Relaxed structures from a DFT study of Sb on P's site at the intrinsic stacking fault on (111) in AlP (F-43m)

They can include metastable forms, forms that only their symmetry keeps from distorting, and reference structures, such as a clean host or a free molecule. Many lattices were held, and may come from another functional. Learned potentials proposed many of the starting structures, and made any amorphous part.

A periodic cell with the fault and a point defect at one site (96 Al, 95 P and 1 Sb atoms), relaxed in r2SCAN:
192
Lattice="11.6084 -6.7021 0 0 13.4042 0 0 0 25.2968" pbc="T T T"
Al 4.036 -0.095 0.059
Al 1.935 3.544 0.059
Al 11.442 6.606 0.06
P 5.81 -3.352 2.363
P 9.672 -3.35 2.362
P 3.9 -0.017 2.412
P 7.743 -0.005 2.363
P 1.935 3.386 2.413
P 5.805 3.352 2.362
P 9.667 3.35 2.364
P 0.002 6.708 2.364
P 3.868 6.708 2.364
P 7.735 6.698 2.364
P 11.579 6.685 2.413
P 1.935 10.052 2.362
Al 11.603 -4.464 3.153
Al 5.827 -1.13 3.188
Al 9.679 -1.115 3.152
Al 3.875 2.237 3.153
Al 7.738 2.229 3.152
Al 11.604 2.238 3.152
Al 1.935 5.612 3.188
Al 5.799 5.587 3.152
Al 9.651 5.572 3.188
Al 3.873 8.94 3.152
Al 7.74 8.931 3.152
Al 1.935 12.281 3.153
P 7.742 -4.47 5.522
P 1.935 -1.117 5.523
P 5.816 -1.123 5.548
P 9.676 -1.118 5.522
P -0.001 2.235 5.524
P 3.87 2.235 5.524
P 7.737 2.232 5.522
P 1.935 5.598 5.549
P 5.801 5.584 5.522
P 9.662 5.579 5.548
P 0 8.94 5.522
P 3.87 8.94 5.522
Al 9.674 -5.585 6.315
Al 3.87 -2.234 6.314
Al 7.749 -2.24 6.321
Al 1.935 1.117 6.31
Al 5.804 1.117 6.314
Al 9.674 1.117 6.307
Al 0 4.469 6.315
Al 3.869 4.468 6.315
Al 7.729 4.462 6.321
Al 1.935 7.831 6.321
Al 5.804 7.82 6.308
Al 0 11.171 6.314
P 9.674 -5.584 8.682
P 3.869 -2.233 8.682
P 7.743 -2.236 8.686
P 1.935 1.117 8.678
P 5.803 1.118 8.682
P 9.674 1.117 8.675
P 0 4.468 8.682
P 3.869 4.467 8.682
P 7.735 4.466 8.686
P 1.935 7.824 8.686
P 5.804 7.819 8.675
P 0.001 11.171 8.681
Al 5.804 -3.352 9.471
Al 9.676 -3.352 9.479
Al 0 0.001 9.473
Al 3.869 0.001 9.473
Al 7.74 0.001 9.471
Al 1.935 3.351 9.473
Al 5.802 3.35 9.478
Al 9.674 3.35 9.471
Al -0.001 6.703 9.471
Al 3.87 6.703 9.471
Al 7.738 6.703 9.471
Al 1.935 10.056 9.478
P 0.001 0.001 11.848
P 3.869 0.001 11.848
P 7.739 0.002 11.845
P 11.607 0 11.845
P 1.935 3.351 11.848
P 9.675 3.35 11.845
P 3.871 6.702 11.845
P 7.738 6.704 11.845
P 5.803 10.052 11.845
P 9.674 -3.351 11.852
P 5.804 3.351 11.851
P 1.935 10.054 11.851
Al 9.673 -5.586 12.639
Al 3.87 -2.234 12.639
Al 7.736 -2.232 12.635
Al 1.935 1.117 12.641
Al 5.805 1.117 12.639
Al 9.674 1.118 12.64
Al 0 4.469 12.639
Al 3.869 4.469 12.639
Al 7.742 4.47 12.635
Al 1.935 7.816 12.635
Al 5.804 7.82 12.64
Al -0.001 11.171 12.638
P 9.673 -5.584 15.013
P 3.87 -2.234 15.013
P 7.733 -2.229 15.008
P 1.935 1.118 15.016
P 5.805 1.118 15.013
P 9.674 1.118 15.015
P -0.001 4.469 15.013
P 3.87 4.469 15.013
P 7.746 4.473 15.008
P 1.935 7.812 15.008
P 5.805 7.82 15.015
P 0 11.17 15.013
Al 11.607 -6.702 15.798
Al 5.803 -3.35 15.801
Al 9.667 -3.346 15.787
Al 3.871 0 15.798
Al 7.738 0.002 15.801
Al 1.935 3.354 15.798
Al 5.812 3.356 15.787
Al 9.675 3.352 15.801
Al 0 6.702 15.801
Al 3.87 6.702 15.801
Al 7.74 6.704 15.801
Al 1.935 10.045 15.787
P 9.658 -3.341 18.15
P 5.821 3.361 18.15
P 1.935 10.036 18.15
P 5.802 -3.35 18.17
P 0.001 0.001 18.166
P 3.87 0.001 18.166
P 7.738 0.003 18.17
P 1.935 3.352 18.166
P 9.677 3.352 18.17
P -0.001 6.701 18.17
P 3.871 6.7 18.17
P 7.741 6.705 18.17
Al 11.588 -4.455 18.928
Al 3.89 2.247 18.928
Al 1.935 12.265 18.929
Al 7.737 -4.465 18.958
Al 5.804 -1.116 18.958
Al 9.671 -1.115 18.958
Al 7.742 2.237 18.958
Al 1.935 5.585 18.958
Al 5.808 5.587 18.958
Al 9.675 5.587 18.958
Al 0.001 8.934 18.958
Al 3.869 8.934 18.958
P 7.739 -4.467 21.329
P 11.578 -4.45 21.285
P 5.808 -1.118 21.33
P 9.673 -1.117 21.328
P 7.74 2.235 21.329
P 3.901 2.253 21.286
P 1.935 5.589 21.33
P 5.805 5.586 21.328
P 9.671 5.584 21.33
P 0 8.936 21.329
P 3.869 8.936 21.329
P 1.935 12.253 21.286
Al 1.935 1.118 21.918
Al 3.876 -2.234 22.119
Al 7.742 -2.235 22.123
Al 5.808 1.113 22.119
Al 9.674 1.117 22.117
Al 0.003 4.475 22.119
Al 3.867 4.475 22.119
Al 7.736 4.467 22.123
Al 11.602 4.468 22.12
Al 1.935 7.823 22.123
Al 5.804 7.82 22.117
Al 9.67 7.815 22.119
P 7.746 -2.237 24.494
P 11.581 -2.185 24.494
Sb 1.935 1.118 24.496
P 5.86 1.117 24.494
P 9.674 1.117 24.487
P 11.58 4.42 24.494
P 3.897 4.518 24.494
P 7.732 4.465 24.494
P 1.935 7.827 24.494
P 5.805 7.82 24.487
P 9.618 7.819 24.494
P 3.898 11.123 24.494
Al 9.676 -3.352 25.291
Al 7.77 -0.008 25.287
Al 11.601 0.032 25.287
Al 9.65 3.329 25.287
Al 5.802 3.351 25.291
Al 3.878 6.735 25.288
Al 7.708 6.694 25.287
Al 5.828 10.032 25.287
Al 1.935 10.056 25.291
